Relaxed structures: Fm-3m LuS(100) on Fm-3m SrO(100)

1 cell of LuS(100) on 1 of SrO(100), with [01-1] along [011]; the film is strained by −3.6% and −3.6% in the plane and +0.4% along its normal. The learned potential PET-MAD placed the film on the substrate, for up to three pairs of terminations. DFT then relaxed up to 6 Å on each side of the interface, with the rest of the substrate held and the rest of the film rigid, and the same atoms of each slab alone.

The interface (5 Lu, 7 O, 5 S and 7 Sr atoms), relaxed in r2SCAN+rVV10:
24
Lattice="3.6408 0 0 0 3.6408 0 0 0 43.2" pbc="T T F"
Sr 3.64 0 7.048
O 1.819 1.816 7.119
O 3.639 0.001 9.599
Sr 1.821 1.822 9.598
Sr 0 0 12.179
O 1.82 1.82 12.179
O 0 0 14.754
Sr 1.82 1.82 14.754
Sr 0 0 17.328
O 1.82 1.82 17.328
Sr 1.822 1.819 19.88
O 0.002 3.64 19.898
Sr 0.003 3.639 22.416
O 1.824 1.818 22.639
Lu 1.825 1.817 24.977
S 0.005 3.638 25.175
S 1.826 1.817 27.773
Lu 0.006 3.637 27.806
Lu 1.826 1.817 30.49
S 0.006 3.637 30.49
S 1.826 1.816 33.128
Lu 0.006 3.635 33.211
Lu 1.827 1.813 35.699
S 0.007 3.634 36.096

The strained slab of Fm-3m LuS(100) alone (5 Lu and 5 S atoms), relaxed in r2SCAN+rVV10:
10
Lattice="3.6408 0 0 0 3.6408 0 0 0 25.6" pbc="T T F"
S 0.008 3.638 7.158
Lu 1.829 1.818 7.621
Lu 0.008 3.639 9.976
S 1.829 1.819 10.193
Lu 1.828 1.82 12.801
S 0.008 3.64 12.801
S 1.828 1.819 15.439
Lu 0.008 3.638 15.522
Lu 1.829 1.816 18.011
S 0.009 3.637 18.407
